Relaxed structures from a DFT study of the aqueous cleavage of the Si-C bond of Si(OH)3-CH2SiH3 (a cluster model of SiC or SiCO) by acid hydrolysis with H3O⁺; 1 further explicit water

They can include metastable forms and fragments. Learned potentials proposed many of the starting structures.

The reactants' complex (1 C, 13 H, 5 O and 2 Si atoms, charge +1, singlet), relaxed in B3LYP-D4 in a continuum of water:
21
pbc="F F F"
O 1.059 -0.068 -2.14
Si 0.139 -0.086 -0.783
O -0.097 -1.645 -0.257
O 0.941 0.542 0.519
C -1.426 0.796 -1.172
Si -1.295 2.545 -1.846
O 0.188 -2.571 2.152
O 1.56 -0.667 2.881
H 1.932 -0.491 -2.138
H -0.485 -2.287 -0.874
H 1.178 1.483 0.514
H -2.033 0.824 -0.249
H -1.99 0.194 -1.907
H -0.711 2.538 -3.211
H -0.429 3.378 -0.971
H -2.639 3.174 -1.911
H 0.807 -1.777 2.563
H 0 -2.27 1.2
H -0.661 -2.59 2.631
H 2.504 -0.887 2.946
H 1.457 -0.135 2.052

The products' complex (1 C, 13 H, 5 O and 2 Si atoms, charge +1, singlet), relaxed in B3LYP-D4 in a continuum of water:
21
pbc="F F F"
O 1.596 -2.777 -1.749
Si 0.718 -1.48 -1.313
O -0.706 -1.761 -2.043
O 0.543 -1.346 0.333
C -0.987 2.199 0.324
Si -2.241 0.918 0.85
O 1.621 0.242 1.925
O 1.416 -0.048 -1.639
H 2.528 -2.834 -1.491
H -1.45 -1.157 -1.896
H 1.171 -0.418 1.231
H -1.389 2.824 -0.49
H -0.725 2.857 1.168
H -2.538 -0.023 -0.265
H -3.523 1.561 1.249
H -1.755 0.12 2.005
H 0.067 -2.034 0.827
H -0.067 1.715 -0.039
H 1.437 1.164 1.654
H 1.695 0.159 -2.544
H 2.59 0.118 1.902

An intermediate (1 C, 13 H, 5 O and 2 Si atoms, charge +1, singlet), relaxed in B3LYP-D4 in a continuum of water:
21
pbc="F F F"
O -2.512 -1.182 -1.115
Si -1.304 -0.714 -0.165
O -1.781 0.545 0.694
O -0.514 -1.895 0.56
C 0.111 0.091 -1.507
Si 1.417 0.821 -2.749
O -0.24 1.266 2.727
O 1.005 -1.233 2.558
H -2.452 -1.976 -1.67
H -1.232 0.872 1.466
H 0.703 -0.312 2.734
H -0.728 0.753 -1.776
H 0.666 0.302 -0.578
H 2.664 0.055 -2.552
H 0.864 0.641 -4.106
H 1.582 2.246 -2.402
H 0.115 -0.94 -1.895
H 0.292 2.063 2.566
H -0.72 1.443 3.554
H 0.12 -1.69 1.329
H 1.945 -1.157 2.329

An intermediate (1 C, 13 H, 5 O and 2 Si atoms, charge +1, singlet), relaxed in B3LYP-D4 in a continuum of water:
21
pbc="F F F"
O -3.189 0.651 1.013
Si -1.755 0.466 0.327
O -1.754 -0.773 -0.668
O -0.917 1.773 0.004
C 1.61 -0.856 0.898
Si 0.49 -0.371 2.278
O 0.879 1.685 -1.819
O 0.244 -0.984 -2.355
H -3.391 1.398 1.601
H -0.171 1.784 -0.705
H -1.006 -0.911 -1.33
H 1.713 -0.045 0.163
H 2.605 -1.071 1.325
H 0.716 0.951 2.891
H -0.954 -0.171 1.658
H 0.147 -1.424 3.253
H 1.242 -1.764 0.396
H 0.904 -1.645 -2.086
H 1.777 1.777 -1.461
H 0.812 0.749 -2.117
H -0.002 -1.219 -3.265
